Relaxed structures from a DFT study of these cases:
- aniline adsorbed on α-cristobalite SiO2(101) with 4.9 Si-H per nm²
- the reaction Si-H* + aniline → Si-NHPh* + H2 on α-cristobalite SiO2(101) with 4.9 Si-H per nm²
- the reaction aniline → NHPh* + H* (by N-H scission, opening one of the surface's Si-O bonds) on α-cristobalite SiO2(101) with 4.9 Si-H per nm²

They can include metastable forms and reference structures, such as a clean host or a free molecule. Learned potentials proposed many of the starting structures, and made any amorphous part.

A slab (C6H23NO56Si32), relaxed in r2SCAN+rVV10 with the first 40 atoms held:
118
Lattice="12.8567 0 0 -2.0524 12.6918 0 0 0 27.5" pbc="T T F"
H 7.08 2.814 6
H 3.353 5.987 6
H -0.375 9.16 6
H 8.755 12.333 6
H 1.73 0.184 6.474
H 10.859 3.357 6.474
H 7.132 6.53 6.474
H 3.405 9.703 6.474
O 5.86 1.102 7.332
O 2.133 4.275 7.332
O 11.262 7.448 7.332
O 7.535 10.621 7.332
Si 6.589 2.542 7.355
Si 2.862 5.715 7.355
Si -0.866 8.888 7.355
Si 8.264 12.061 7.355
Si 2.254 0.294 7.843
O 9.266 0.518 7.774
Si 11.383 3.467 7.843
O 5.539 3.691 7.774
Si 7.656 6.64 7.843
O 1.812 6.864 7.774
Si 3.929 9.813 7.843
O 10.942 10.037 7.774
O 0 2.816 7.898
O 9.129 5.989 7.898
O 5.402 9.162 7.898
O 1.675 12.335 7.898
Si 5.232 0.017 8.345
O 2.383 1.84 8.29
Si 1.505 3.19 8.345
O 11.512 5.013 8.29
Si 10.634 6.363 8.345
O 7.785 8.186 8.29
Si 6.907 9.536 8.345
O 4.058 11.358 8.29
O 7.806 2.577 8.414
O 4.078 5.75 8.414
O 0.351 8.923 8.414
O 9.48 12.096 8.414
Si 9.103 1.719 8.846
Si 5.376 4.892 8.845
Si 1.649 8.066 8.845
Si 10.779 11.238 8.846
O 10.408 2.673 8.866
O 6.68 5.846 8.866
O 2.955 9.016 8.865
O -0.775 12.193 8.864
O 5.274 0.658 9.828
O 1.536 3.809 9.839
O 10.664 6.985 9.837
O 6.938 10.156 9.838
O 8.899 1.125 10.33
O 5.166 4.3 10.33
O 1.445 7.477 10.333
O 10.576 10.646 10.332
O 1.901 11.606 11.244
Si 4.69 0.351 11.3
O 0.203 2.105 11.319
Si 0.967 3.528 11.321
O 9.349 5.274 11.322
Si 10.095 6.707 11.32
O 5.627 8.443 11.324
Si 6.372 9.879 11.322
O 3.642 1.507 11.722
O -0.068 4.699 11.728
O 9.053 7.867 11.733
O 5.327 11.036 11.735
Si 9.493 1.273 11.825
Si 5.767 4.44 11.823
Si 2.046 7.643 11.823
Si -1.671 10.797 11.822
O 10.958 0.603 11.916
O 7.237 3.78 11.901
O 3.508 6.964 11.921
O -0.203 10.138 11.898
Si 12.47 0.998 12.348
O 9.642 2.826 12.255
Si 8.745 4.17 12.345
O 5.908 5.991 12.262
Si 5.024 7.344 12.347
O 2.192 9.188 12.261
Si 1.306 10.549 12.331
O -1.539 12.35 12.252
O 5.879 0.373 12.397
O 2.165 3.548 12.407
O 11.299 6.738 12.401
O 7.573 9.908 12.405
O 8.493 0.51 12.834
Si 3.482 2.692 12.82
O 4.777 3.663 12.831
Si -0.242 5.888 12.815
O 1.058 6.858 12.838
Si 8.892 9.061 12.822
O 10.19 10.024 12.831
Si 5.147 12.229 12.824
H 12.514 1.521 13.722
H 8.783 4.692 13.719
H 5.073 7.865 13.724
H 1.39 11.156 13.659
H 3.306 2.148 14.17
H -0.411 5.355 14.172
H 8.718 8.522 14.175
H 4.971 11.688 14.176
H 1.85 7.288 14.899
H -0.356 8.298 14.974
H -1.629 10.376 15.286
C 0.135 9.176 15.379
N 2.197 7.926 15.599
H 3.2 8.017 15.582
C -0.581 10.35 15.562
C 1.492 9.111 15.724
C 0.03 11.485 16.084
H -0.533 12.399 16.225
C 2.102 10.255 16.254
C 1.377 11.424 16.429
H 3.152 10.219 16.528
H 1.872 12.297 16.837

A slab (C6H23NO56Si32), relaxed in r2SCAN+rVV10 with the first 40 atoms held:
118
Lattice="12.8567 0 0 -2.0524 12.6918 0 0 0 27.5" pbc="T T F"
H 7.08 2.814 6
H 3.353 5.987 6
H -0.375 9.16 6
H 8.755 12.333 6
H 1.73 0.184 6.474
H 10.859 3.357 6.474
H 7.132 6.53 6.474
H 3.405 9.703 6.474
O 5.86 1.102 7.332
O 2.133 4.275 7.332
O 11.262 7.448 7.332
O 7.535 10.621 7.332
Si 6.589 2.542 7.355
Si 2.862 5.715 7.355
Si -0.866 8.888 7.355
Si 8.264 12.061 7.355
Si 2.254 0.294 7.843
O 9.266 0.518 7.774
Si 11.383 3.467 7.843
O 5.539 3.691 7.774
Si 7.656 6.64 7.843
O 1.812 6.864 7.774
Si 3.929 9.813 7.843
O 10.942 10.037 7.774
O 0 2.816 7.898
O 9.129 5.989 7.898
O 5.402 9.162 7.898
O 1.675 12.335 7.898
Si 5.232 0.017 8.345
O 2.383 1.84 8.29
Si 1.505 3.19 8.345
O 11.512 5.013 8.29
Si 10.634 6.363 8.345
O 7.785 8.186 8.29
Si 6.907 9.536 8.345
O 4.058 11.358 8.29
O 7.806 2.577 8.414
O 4.078 5.75 8.414
O 0.351 8.923 8.414
O 9.48 12.096 8.414
Si 9.104 1.719 8.845
Si 5.376 4.893 8.846
Si 1.649 8.066 8.845
Si 10.778 11.238 8.846
O 10.408 2.673 8.866
O 6.682 5.844 8.865
O 2.953 9.019 8.865
O -0.774 12.192 8.865
O 5.266 0.637 9.838
O 1.537 3.813 9.837
O 10.662 6.986 9.836
O 6.949 10.179 9.828
O 8.897 1.127 10.33
O 5.169 4.307 10.335
O 1.447 7.469 10.33
O 10.573 10.645 10.33
Si 4.699 0.359 11.321
O 0.232 2.1 11.329
Si 0.974 3.535 11.322
O 9.369 5.272 11.337
Si 10.105 6.711 11.324
O 5.637 8.438 11.253
Si 6.372 9.878 11.303
O 1.879 11.629 11.322
O 3.665 1.534 11.723
O -0.073 4.692 11.733
O 9.059 7.865 11.741
O 5.32 11.028 11.724
Si 9.498 1.269 11.823
Si 5.778 4.463 11.824
Si 2.061 7.628 11.816
Si -1.687 10.794 11.825
O 10.97 0.61 11.898
O 7.243 3.792 11.903
O 3.53 6.973 11.904
O -0.222 10.123 11.911
O 2.185 9.179 12.247
Si 12.477 0.998 12.348
O 9.64 2.819 12.262
O 5.922 6.01 12.265
Si 5.046 7.375 12.33
Si 1.287 10.521 12.347
O -1.535 12.345 12.256
O 5.896 0.378 12.405
O 2.18 3.577 12.402
Si 8.753 4.17 12.353
O 11.321 6.753 12.393
O 7.563 9.899 12.396
O 8.51 0.49 12.83
Si 3.492 2.716 12.819
O 4.787 3.692 12.846
Si -0.235 5.889 12.818
O 1.086 6.83 12.834
Si 8.879 9.059 12.829
O 10.174 10.03 12.837
Si 5.159 12.215 12.824
H 12.512 1.517 13.723
H 8.787 4.687 13.729
H 5.122 7.955 13.673
H 1.33 11.038 13.724
H 3.312 2.175 14.169
H -0.411 5.357 14.173
H 8.698 8.521 14.18
H 4.982 11.67 14.173
H 2.617 5.712 14.284
H 4.048 4.982 14.752
N 3.294 5.593 15.022
H 1.898 7.844 15.152
C 3.685 6.762 15.66
C 2.855 7.89 15.659
H 5.557 5.959 16.347
C 4.91 6.83 16.333
C 3.258 9.057 16.292
H 2.604 9.921 16.274
C 4.485 9.128 16.944
C 5.301 8.001 16.963
H 4.795 10.04 17.437
H 6.258 8.034 17.472

A slab (C6H23NO56Si32), relaxed in r2SCAN+rVV10 with the first 40 atoms held:
118
Lattice="12.8567 0 0 -2.0524 12.6918 0 0 0 27.5" pbc="T T F"
H 7.08 2.814 6
H 3.353 5.987 6
H -0.375 9.16 6
H 8.755 12.333 6
H 1.73 0.184 6.474
H 10.859 3.357 6.474
H 7.132 6.53 6.474
H 3.405 9.703 6.474
O 5.86 1.102 7.332
O 2.133 4.275 7.332
O 11.262 7.448 7.332
O 7.535 10.621 7.332
Si 6.589 2.542 7.355
Si 2.862 5.715 7.355
Si -0.866 8.888 7.355
Si 8.264 12.061 7.355
Si 2.254 0.294 7.843
O 9.266 0.518 7.774
Si 11.383 3.467 7.843
O 5.539 3.691 7.774
Si 7.656 6.64 7.843
O 1.812 6.864 7.774
Si 3.929 9.813 7.843
O 10.942 10.037 7.774
O 0 2.816 7.898
O 9.129 5.989 7.898
O 5.402 9.162 7.898
O 1.675 12.335 7.898
Si 5.232 0.017 8.345
O 2.383 1.84 8.29
Si 1.505 3.19 8.345
O 11.512 5.013 8.29
Si 10.634 6.363 8.345
O 7.785 8.186 8.29
Si 6.907 9.536 8.345
O 4.058 11.358 8.29
O 7.806 2.577 8.414
O 4.078 5.75 8.414
O 0.351 8.923 8.414
O 9.48 12.096 8.414
Si 9.104 1.72 8.846
Si 5.377 4.892 8.847
Si 1.648 8.065 8.845
Si 10.778 11.238 8.845
O 10.41 2.671 8.865
O 6.679 5.848 8.865
O 2.953 9.019 8.865
O -0.774 12.192 8.865
O 5.264 0.639 9.838
O 1.531 3.813 9.837
O 10.677 7.011 9.825
O 6.936 10.155 9.839
O 8.897 1.131 10.333
O 5.184 4.295 10.334
O 1.441 7.472 10.33
O 10.569 10.646 10.329
O 9.345 5.272 11.228
Si 4.69 0.364 11.318
O 0.226 2.102 11.332
Si 0.964 3.54 11.321
Si 10.087 6.707 11.295
O 5.591 8.463 11.325
Si 6.364 9.882 11.321
O 1.893 11.623 11.325
O 3.644 1.526 11.721
O -0.08 4.697 11.733
O 9.039 7.862 11.716
O 5.335 11.062 11.724
Si 9.501 1.299 11.823
Si 5.788 4.456 11.826
Si 2.03 7.623 11.827
Si -1.691 10.791 11.823
O 10.962 0.618 11.912
O 7.256 3.801 11.93
O 3.495 6.951 11.921
O -0.22 10.129 11.905
O 9.656 2.849 12.245
O 5.904 6.01 12.248
Si 8.778 4.212 12.325
Si 5.005 7.351 12.349
O 2.184 9.175 12.255
Si 1.287 10.52 12.348
O -1.547 12.342 12.26
O 5.89 0.404 12.406
Si 12.473 1.001 12.353
O 2.174 3.579 12.396
O 11.271 6.721 12.396
O 7.56 9.897 12.409
O 8.502 0.537 12.843
Si 3.481 2.719 12.81
O 4.797 3.664 12.834
Si -0.264 5.887 12.825
O 1.027 6.863 12.835
Si 8.879 9.044 12.819
O 10.174 10.015 12.83
Si 5.161 12.249 12.813
H 12.516 1.519 13.729
H 8.893 4.809 13.655
H 5.052 7.867 13.726
H 1.327 11.042 13.722
H 3.311 2.175 14.163
H -0.439 5.345 14.176
H 8.706 8.496 14.168
H 4.985 11.713 14.168
H 6.034 2.364 14.574
H 7.37 1.507 15.103
H 5.7 4.707 15.12
N 6.748 2.28 15.283
C 6.722 4.693 15.484
C 7.389 3.468 15.605
H 6.832 6.815 15.705
C 7.363 5.876 15.817
C 8.698 3.462 16.1
H 9.222 2.518 16.208
C 8.672 5.87 16.29
C 9.327 4.651 16.437
H 9.168 6.796 16.549
H 10.344 4.626 16.812

A slab (C6H23NO56Si32), relaxed in r2SCAN+rVV10 with the first 40 atoms held:
118
Lattice="12.8567 0 0 -2.0524 12.6918 0 0 0 27.5" pbc="T T F"
H 7.08 2.814 6
H 3.353 5.987 6
H -0.375 9.16 6
H 8.755 12.333 6
H 1.73 0.184 6.474
H 10.859 3.357 6.474
H 7.132 6.53 6.474
H 3.405 9.703 6.474
O 5.86 1.102 7.332
O 2.133 4.275 7.332
O 11.262 7.448 7.332
O 7.535 10.621 7.332
Si 6.589 2.542 7.355
Si 2.862 5.715 7.355
Si -0.866 8.888 7.355
Si 8.264 12.061 7.355
Si 2.254 0.294 7.843
O 9.266 0.518 7.774
Si 11.383 3.467 7.843
O 5.539 3.691 7.774
Si 7.656 6.64 7.843
O 1.812 6.864 7.774
Si 3.929 9.813 7.843
O 10.942 10.037 7.774
O 0 2.816 7.898
O 9.129 5.989 7.898
O 5.402 9.162 7.898
O 1.675 12.335 7.898
Si 5.232 0.017 8.345
O 2.383 1.84 8.29
Si 1.505 3.19 8.345
O 11.512 5.013 8.29
Si 10.634 6.363 8.345
O 7.785 8.186 8.29
Si 6.907 9.536 8.345
O 4.058 11.358 8.29
O 7.806 2.577 8.414
O 4.078 5.75 8.414
O 0.351 8.923 8.414
O 9.48 12.096 8.414
Si 9.104 1.719 8.845
Si 5.376 4.893 8.846
Si 1.65 8.065 8.846
Si 10.778 11.238 8.845
O 10.408 2.673 8.866
O 6.682 5.844 8.865
O 2.952 9.021 8.865
O -0.775 12.193 8.865
O 5.26 0.634 9.84
O 1.537 3.811 9.838
O 10.661 6.986 9.837
O 6.951 10.185 9.825
O 8.894 1.126 10.329
O 5.169 4.303 10.332
O 1.455 7.47 10.334
O 10.573 10.645 10.33
O 5.617 8.442 11.221
Si 4.689 0.362 11.322
O 0.217 2.106 11.325
Si 0.963 3.538 11.318
O 9.358 5.273 11.333
Si 10.094 6.712 11.321
Si 6.359 9.877 11.293
O 1.862 11.636 11.327
O 3.662 1.543 11.726
O -0.082 4.701 11.721
O 9.05 7.869 11.733
O 5.311 11.032 11.713
Si 9.491 1.27 11.823
Si 5.775 4.472 11.822
Si 2.061 7.629 11.825
Si -1.697 10.796 11.828
O 10.962 0.609 11.904
O 7.235 3.79 11.909
O 3.528 6.973 11.926
O -0.233 10.122 11.927
O 5.93 6.022 12.242
O 2.178 9.183 12.25
Si 12.469 1.001 12.347
O 9.634 2.82 12.261
Si 5.051 7.385 12.321
O -1.541 12.349 12.254
O 5.886 0.376 12.408
O 2.162 3.575 12.407
Si 8.746 4.171 12.353
O 11.304 6.753 12.396
O 7.541 9.89 12.397
Si 1.278 10.523 12.352
O 8.501 0.491 12.83
Si 3.488 2.731 12.814
O 4.775 3.711 12.842
Si -0.245 5.894 12.809
O 1.07 6.84 12.835
Si 8.864 9.059 12.825
O 10.154 10.039 12.834
Si 5.152 12.213 12.817
H 5.165 7.988 13.646
H 12.509 1.522 13.722
H 8.789 4.688 13.729
H 1.325 11.041 13.729
H 3.312 2.194 14.169
H -0.413 5.351 14.163
H 8.693 8.517 14.176
H 4.979 11.665 14.165
H 2.236 5.556 14.617
H 3.559 4.668 15.126
H 1.975 7.915 15.155
N 2.964 5.461 15.308
C 3.007 7.877 15.485
C 3.645 6.635 15.598
H 3.18 9.996 15.684
C 3.69 9.045 15.788
C 4.968 6.599 16.053
H 5.468 5.641 16.155
C 5.012 9.008 16.22
C 5.638 7.773 16.36
H 5.542 9.923 16.449
H 6.665 7.723 16.703

A slab (C6H23NO56Si32), relaxed in r2SCAN+rVV10 with the first 40 atoms held:
118
Lattice="12.8567 0 0 -2.0524 12.6918 0 0 0 27.5" pbc="T T F"
H 7.08 2.814 6
H 3.353 5.987 6
H -0.375 9.16 6
H 8.755 12.333 6
H 1.73 0.184 6.474
H 10.859 3.357 6.474
H 7.132 6.53 6.474
H 3.405 9.703 6.474
O 5.86 1.102 7.332
O 2.133 4.275 7.332
O 11.262 7.448 7.332
O 7.535 10.621 7.332
Si 6.589 2.542 7.355
Si 2.862 5.715 7.355
Si -0.866 8.888 7.355
Si 8.264 12.061 7.355
Si 2.254 0.294 7.843
O 9.266 0.518 7.774
Si 11.383 3.467 7.843
O 5.539 3.691 7.774
Si 7.656 6.64 7.843
O 1.812 6.864 7.774
Si 3.929 9.813 7.843
O 10.942 10.037 7.774
O 0 2.816 7.898
O 9.129 5.989 7.898
O 5.402 9.162 7.898
O 1.675 12.335 7.898
Si 5.232 0.017 8.345
O 2.383 1.84 8.29
Si 1.505 3.19 8.345
O 11.512 5.013 8.29
Si 10.634 6.363 8.345
O 7.785 8.186 8.29
Si 6.907 9.536 8.345
O 4.058 11.358 8.29
O 7.806 2.577 8.414
O 4.078 5.75 8.414
O 0.351 8.923 8.414
O 9.48 12.096 8.414
Si 9.103 1.719 8.845
Si 5.376 4.892 8.844
Si 1.65 8.065 8.848
Si 10.778 11.238 8.846
O 10.408 2.673 8.866
O 6.681 5.845 8.866
O 2.954 9.018 8.864
O -0.775 12.193 8.865
O 5.273 0.659 9.828
O 1.536 3.808 9.839
O 10.662 6.984 9.838
O 6.938 10.159 9.837
O 8.896 1.126 10.33
O 5.165 4.3 10.329
O 1.454 7.473 10.334
O 10.572 10.649 10.333
O 1.88 11.62 11.242
Si 4.681 0.358 11.298
O 0.195 2.102 11.313
Si 0.957 3.527 11.317
O 9.331 5.277 11.316
Si 10.084 6.707 11.317
O 5.617 8.448 11.316
Si 6.364 9.882 11.318
O 3.64 1.521 11.715
O -0.085 4.695 11.718
O 9.045 7.872 11.727
O 5.322 11.044 11.726
Si 9.484 1.277 11.826
Si 5.76 4.449 11.823
Si 2.047 7.644 11.831
Si -1.68 10.8 11.825
O 10.949 0.606 11.924
O 7.226 3.777 11.912
O 3.509 6.967 11.935
O -0.214 10.141 11.908
O 2.186 9.197 12.239
Si 12.462 1.002 12.348
O 9.635 2.831 12.254
Si 8.736 4.174 12.344
O 5.911 5.999 12.256
Si 1.3 10.552 12.326
O -1.549 12.353 12.259
O 5.866 0.372 12.4
O 2.148 3.549 12.411
O 11.281 6.731 12.406
Si 5.024 7.353 12.353
O 7.562 9.91 12.406
O 8.48 0.518 12.834
Si 3.473 2.702 12.816
O 4.762 3.681 12.833
Si -0.251 5.887 12.804
O 1.043 6.856 12.826
Si 8.881 9.063 12.818
O 10.178 10.027 12.833
Si 5.138 12.23 12.82
H 12.511 1.532 13.72
H 8.781 4.698 13.717
H 5.101 7.876 13.725
H 1.388 11.154 13.657
H 3.302 2.153 14.165
H -0.415 5.349 14.161
H 8.709 8.519 14.17
H 4.966 11.685 14.171
H -0.193 8.187 14.89
H 1.94 7.114 15.163
C 0.253 9.069 15.338
H -1.575 10.172 15.31
N 2.418 7.976 15.368
C -0.526 10.192 15.579
C 1.614 9.063 15.668
H 3.233 7.855 15.947
C 2.165 10.212 16.25
C 0.027 11.332 16.151
H -0.584 12.206 16.336
H 3.22 10.225 16.505
C 1.377 11.328 16.487
H 1.827 12.207 16.934

A slab (C6H23NO56Si32), relaxed in r2SCAN+rVV10 with the first 40 atoms held:
118
Lattice="12.8567 0 0 -2.0524 12.6918 0 0 0 27.5" pbc="T T F"
H 7.08 2.814 6
H 3.353 5.987 6
H -0.375 9.16 6
H 8.755 12.333 6
H 1.73 0.184 6.474
H 10.859 3.357 6.474
H 7.132 6.53 6.474
H 3.405 9.703 6.474
O 5.86 1.102 7.332
O 2.133 4.275 7.332
O 11.262 7.448 7.332
O 7.535 10.621 7.332
Si 6.589 2.542 7.355
Si 2.862 5.715 7.355
Si -0.866 8.888 7.355
Si 8.264 12.061 7.355
Si 2.254 0.294 7.843
O 9.266 0.518 7.774
Si 11.383 3.467 7.843
O 5.539 3.691 7.774
Si 7.656 6.64 7.843
O 1.812 6.864 7.774
Si 3.929 9.813 7.843
O 10.942 10.037 7.774
O 0 2.816 7.898
O 9.129 5.989 7.898
O 5.402 9.162 7.898
O 1.675 12.335 7.898
Si 5.232 0.017 8.345
O 2.383 1.84 8.29
Si 1.505 3.19 8.345
O 11.512 5.013 8.29
Si 10.634 6.363 8.345
O 7.785 8.186 8.29
Si 6.907 9.536 8.345
O 4.058 11.358 8.29
O 7.806 2.577 8.414
O 4.078 5.75 8.414
O 0.351 8.923 8.414
O 9.48 12.096 8.414
Si 9.104 1.719 8.846
Si 5.376 4.893 8.846
Si 1.649 8.066 8.844
Si 10.778 11.238 8.846
O 10.408 2.673 8.865
O 6.682 5.845 8.865
O 2.953 9.019 8.866
O -0.774 12.192 8.865
O 5.266 0.637 9.837
O 1.538 3.813 9.837
O 10.663 6.987 9.836
O 6.947 10.177 9.828
O 8.898 1.126 10.33
O 5.17 4.307 10.335
O 1.445 7.47 10.329
O 10.574 10.645 10.331
Si 4.704 0.358 11.323
O 0.24 2.097 11.33
Si 0.979 3.533 11.322
O 9.377 5.27 11.338
Si 10.111 6.71 11.325
O 5.646 8.435 11.264
Si 6.377 9.877 11.307
O 1.889 11.626 11.326
O 3.669 1.531 11.727
O -0.07 4.688 11.736
O 9.064 7.862 11.745
O 5.324 11.025 11.731
Si 9.503 1.267 11.822
Si 5.782 4.46 11.822
Si 2.064 7.626 11.813
Si -1.682 10.792 11.824
O 10.975 0.609 11.893
O 7.248 3.791 11.897
O 3.534 6.97 11.891
O -0.215 10.123 11.906
O 2.189 9.175 12.248
Si 12.481 0.996 12.348
O 9.644 2.817 12.262
O 5.924 6.007 12.269
Si 5.045 7.37 12.332
Si 1.292 10.518 12.348
O -1.531 12.343 12.256
O 5.905 0.381 12.403
O 2.188 3.578 12.399
Si 8.757 4.168 12.352
O 11.328 6.753 12.391
O 7.573 9.902 12.394
O 8.518 0.486 12.832
Si 3.496 2.714 12.822
O 4.794 3.687 12.846
Si -0.23 5.886 12.819
O 1.093 6.825 12.832
Si 8.886 9.059 12.831
O 10.183 10.026 12.838
Si 5.165 12.214 12.827
H 12.512 1.515 13.723
H 8.787 4.683 13.729
H 5.108 7.943 13.679
H 1.333 11.032 13.726
H 3.315 2.175 14.172
H -0.408 5.357 14.175
H 2.665 5.725 14.243
H 8.703 8.523 14.183
H 4.984 11.674 14.177
H 4.117 5.029 14.708
N 3.338 5.605 14.986
H 1.856 7.797 15.173
C 3.67 6.761 15.678
C 2.799 7.856 15.706
H 5.558 6 16.371
C 4.877 6.845 16.382
C 3.139 9.005 16.404
H 2.451 9.843 16.411
C 5.206 7.998 17.078
C 4.344 9.091 17.093
H 6.146 8.043 17.615
H 4.604 9.988 17.64

A slab (C6H23NO56Si32), relaxed in r2SCAN+rVV10 with the first 40 atoms held:
118
Lattice="12.8567 0 0 -2.0524 12.6918 0 0 0 27.5" pbc="T T F"
H 7.08 2.814 6
H 3.353 5.987 6
H -0.375 9.16 6
H 8.755 12.333 6
H 1.73 0.184 6.474
H 10.859 3.357 6.474
H 7.132 6.53 6.474
H 3.405 9.703 6.474
O 5.86 1.102 7.332
O 2.133 4.275 7.332
O 11.262 7.448 7.332
O 7.535 10.621 7.332
Si 6.589 2.542 7.355
Si 2.862 5.715 7.355
Si -0.866 8.888 7.355
Si 8.264 12.061 7.355
Si 2.254 0.294 7.843
O 9.266 0.518 7.774
Si 11.383 3.467 7.843
O 5.539 3.691 7.774
Si 7.656 6.64 7.843
O 1.812 6.864 7.774
Si 3.929 9.813 7.843
O 10.942 10.037 7.774
O 0 2.816 7.898
O 9.129 5.989 7.898
O 5.402 9.162 7.898
O 1.675 12.335 7.898
Si 5.232 0.017 8.345
O 2.383 1.84 8.29
Si 1.505 3.19 8.345
O 11.512 5.013 8.29
Si 10.634 6.363 8.345
O 7.785 8.186 8.29
Si 6.907 9.536 8.345
O 4.058 11.358 8.29
O 7.806 2.577 8.414
O 4.078 5.75 8.414
O 0.351 8.923 8.414
O 9.48 12.096 8.414
Si 9.104 1.72 8.845
Si 5.374 4.889 8.845
Si 1.644 8.065 8.845
Si 10.782 11.238 8.84
O 10.407 2.673 8.863
O 6.678 5.845 8.867
O 2.954 9.013 8.865
O -0.775 12.194 8.857
O 5.272 0.648 9.831
O 1.573 3.847 9.819
O 10.647 6.988 9.84
O 6.942 10.127 9.858
O 8.913 1.12 10.332
O 5.167 4.262 10.315
O 1.383 7.498 10.332
O 10.615 10.644 10.328
Si 4.689 0.381 11.309
O 0.021 2.325 11.252
Si 0.947 3.646 11.287
O 9.359 5.264 11.327
Si 10.084 6.716 11.327
O 5.542 8.446 11.316
Si 6.344 9.851 11.334
O 1.861 11.655 11.304
O 3.646 1.543 11.705
O 0.006 4.89 11.663
O 9.03 7.858 11.744
O 5.342 11.054 11.723
Si 9.505 1.273 11.827
Si 5.735 4.434 11.817
Si 1.992 7.674 11.816
Si -1.637 10.999 11.784
O 10.981 0.608 11.93
O 7.219 3.804 11.93
O 3.427 6.943 11.857
O -1.382 12.595 11.927
O -0.249 10.225 12.054
Si 12.497 1.113 12.245
O 5.816 5.99 12.219
O 2.188 9.229 12.209
O 9.63 2.823 12.261
Si 4.925 7.335 12.328
O 5.89 0.393 12.393
O 2.112 3.538 12.402
Si 8.74 4.174 12.351
O 11.266 6.777 12.423
Si 1.305 10.573 12.373
O 7.511 9.779 12.476
H 9.231 10.818 12.726
O 8.515 0.497 12.837
Si 3.444 2.708 12.813
O 4.742 3.673 12.835
Si -0.25 5.98 12.834
Si 5.153 12.236 12.819
O 1.003 7.001 12.896
O 10.145 10.56 12.914
Si 8.226 8.395 13.053
H 7.177 7.456 13.424
H -0.239 1.53 13.65
H 8.792 4.693 13.727
H 4.891 7.844 13.705
H 1.449 11.092 13.742
H -0.412 5.351 14.149
H 3.262 2.151 14.157
H 4.966 11.692 14.167
H 9.873 9.286 14.443
N 9.141 8.591 14.473
H 7.781 6.363 15.198
C 8.841 8.149 15.772
C 8.12 6.977 16.021
H 9.866 9.802 16.681
C 9.305 8.892 16.863
C 7.852 6.583 17.325
H 7.29 5.672 17.494
C 9.047 8.481 18.162
C 8.31 7.328 18.405
H 9.418 9.074 18.989
H 8.104 7.01 19.419

A slab (H16O56Si32), relaxed in r2SCAN+rVV10 with the first 40 atoms held:
104
Lattice="12.8567 0 0 -2.0524 12.6918 0 0 0 27.5" pbc="T T F"
H 7.08 2.814 6
H 3.353 5.987 6
H -0.375 9.16 6
H 8.755 12.333 6
H 1.73 0.184 6.474
H 10.859 3.357 6.474
H 7.132 6.53 6.474
H 3.405 9.703 6.474
O 5.86 1.102 7.332
O 2.133 4.275 7.332
O 11.262 7.448 7.332
O 7.535 10.621 7.332
Si 6.589 2.542 7.355
Si 2.862 5.715 7.355
Si -0.866 8.888 7.355
Si 8.264 12.061 7.355
Si 2.254 0.294 7.843
O 9.266 0.518 7.774
Si 11.383 3.467 7.843
O 5.539 3.691 7.774
Si 7.656 6.64 7.843
O 1.812 6.864 7.774
Si 3.929 9.813 7.843
O 10.942 10.037 7.774
O 0 2.816 7.898
O 9.129 5.989 7.898
O 5.402 9.162 7.898
O 1.675 12.335 7.898
Si 5.232 0.017 8.345
O 2.383 1.84 8.29
Si 1.505 3.19 8.345
O 11.512 5.013 8.29
Si 10.634 6.363 8.345
O 7.785 8.186 8.29
Si 6.907 9.536 8.345
O 4.058 11.358 8.29
O 7.806 2.577 8.414
O 4.078 5.75 8.414
O 0.351 8.923 8.414
O 9.48 12.096 8.414
Si 9.104 1.719 8.845
Si 5.376 4.892 8.845
Si 1.649 8.065 8.845
Si 10.779 11.238 8.845
O 10.408 2.673 8.865
O 6.68 5.846 8.865
O 2.953 9.019 8.864
O -0.775 12.193 8.865
O 5.264 0.642 9.836
O 1.536 3.814 9.836
O 10.666 6.988 9.836
O 6.94 10.162 9.836
O 8.899 1.127 10.33
O 5.171 4.3 10.33
O 1.446 7.472 10.33
O 10.575 10.646 10.33
Si 4.689 0.378 11.319
O 0.203 2.126 11.326
Si 0.964 3.551 11.32
O 9.334 5.295 11.321
Si 10.093 6.722 11.319
O 5.601 8.469 11.314
Si 6.364 9.894 11.317
O 1.871 11.647 11.323
O 3.66 1.555 11.72
O -0.069 4.725 11.721
O 9.058 7.894 11.72
O 5.33 11.067 11.719
Si 9.498 1.288 11.822
Si 5.772 4.464 11.822
Si 2.044 7.636 11.822
Si -1.685 10.808 11.823
O 10.963 0.617 11.914
O 7.236 3.79 11.914
O 3.507 6.962 11.919
O -0.221 10.134 11.919
O 9.648 2.843 12.241
O 5.923 6.02 12.236
O 2.196 9.193 12.234
O -1.534 12.363 12.239
Si 12.473 1.012 12.347
Si 8.746 4.185 12.345
Si 5.02 7.359 12.342
Si 1.291 10.531 12.345
O 5.886 0.399 12.407
O 2.161 3.577 12.407
O 11.288 6.747 12.407
O 7.557 9.914 12.408
O 8.5 0.532 12.839
Si 3.484 2.735 12.822
O 4.774 3.711 12.841
Si -0.245 5.907 12.822
O 1.044 6.885 12.84
Si 8.882 9.076 12.821
O 10.171 10.054 12.838
Si 5.156 12.249 12.82
H 12.521 1.521 13.725
H 8.795 4.699 13.722
H 5.075 7.876 13.718
H 1.343 11.042 13.723
H 3.307 2.182 14.168
H -0.418 5.354 14.168
H 8.71 8.523 14.168
H 4.982 11.696 14.167
